Relaxed crystal structures

Ga2O3 (Cc), relaxed in r2SCAN:
{"group": "Cc", "cell": {"a": 9.913, "b": 5.7, "c": 5.837, "beta": 122.18}, "sites": [["Ga", "4a", 0.3333, 0.0652, 0], ["Ga", "4a", 0.6739, 0.0908, 0.0047], ["O", "4a", 0.1785, 0.1485, 0.3391], ["O", "4a", 0.4643, 0.0032, 0.3663], ["O", "4a", 0.7577, 0.1328, 0.3766]]}

Ga2O3 (I4/m), relaxed in r2SCAN:
{"group": "I4/m", "cell": {"a": 14.032, "c": 2.828}, "sites": [["Ga", "8h", 0.1293, 0.2333, 0], ["Ga", "8h", 0.2367, 0.4147, 0], ["O", "8h", 0.6451, 0.6462, 0], ["O", "8h", 0.6789, 0.8273, 0], ["O", "8h", 0.7328, 0.0018, 0]]}

Ga2O3 (Im-3m), relaxed in r2SCAN:
{"group": "Im-3m", "cell": {"a": 8.168}, "sites": [["Ga", "8c", 0.25, 0.25, 0.25], ["Ga", "12d", 0.25, 0, 0.5], ["O", "24h", 0, 0.2635, 0.2635], ["O", "6b", 0, 0.5, 0.5]]}

Ga2O3 (I23), no spin, relaxed in r2SCAN:
{"group": "I23", "cell": {"a": 8.409}, "sites": [["Ga", "8c", 0.2088, 0.2088, 0.2088], ["Ga", "12e", 0.2284, 0.5, 0], ["O", "24f", 0.0105, 0.2673, 0.2726], ["O", "6b", 0, 0.5, 0.5]]}

Ga2O3 (Fddd), relaxed in r2SCAN:
{"group": "Fddd", "origin": 2, "cell": {"a": 8.253, "b": 5.797, "c": 17.284}, "sites": [["Ga", "16g", 0.125, 0.125, 0.0398], ["Ga", "16g", 0.125, 0.125, 0.3828], ["O", "16f", 0.125, 0.3542, 0.125], ["O", "32h", 0.1098, 0.3924, 0.4526]]}

Ga2O3 (C2/m), relaxed in r2SCAN:
{"group": "C2/m", "cell": {"a": 19.326, "b": 2.953, "c": 10.06, "beta": 114.81}, "sites": [["Ga", "2a", 0, 0, 0], ["Ga", "2d", 0, 0.5, 0.5], ["Ga", "4i", 0.7902, 0, 0.658], ["Ga", "4i", 0.8553, 0, 0.404], ["Ga", "4i", 0.4376, 0, 0.7223], ["O", "4i", 0.2482, 0, 0.7141], ["O", "4i", 0.3217, 0, 0.5376], ["O", "4i", 0.3996, 0, 0.3556], ["O", "4i", 0.477, 0, 0.1015], ["O", "4i", 0.8944, 0, 0.7866], ["O", "4i", 0.9588, 0, 0.5956]]}

Ga2O3 (I4/m), no spin, relaxed in r2SCAN:
{"group": "I4/m", "cell": {"a": 11.465, "c": 3.461}, "sites": [["Ga", "8h", 0.1157, 0.1917, 0], ["Ga", "8h", 0.356, 0.0859, 0], ["O", "8h", 0.1942, 0.0483, 0], ["O", "8h", 0.6557, 0.7439, 0], ["O", "8h", 0.9194, 0.6049, 0]]}

Ga2O3 (Immm), relaxed in r2SCAN:
{"group": "Immm", "cell": {"a": 2.899, "b": 9.135, "c": 3.857}, "sites": [["Ga", "4h", 0, 0.346, 0.5], ["O", "2a", 0, 0, 0], ["O", "4g", 0, 0.3025, 0]]}
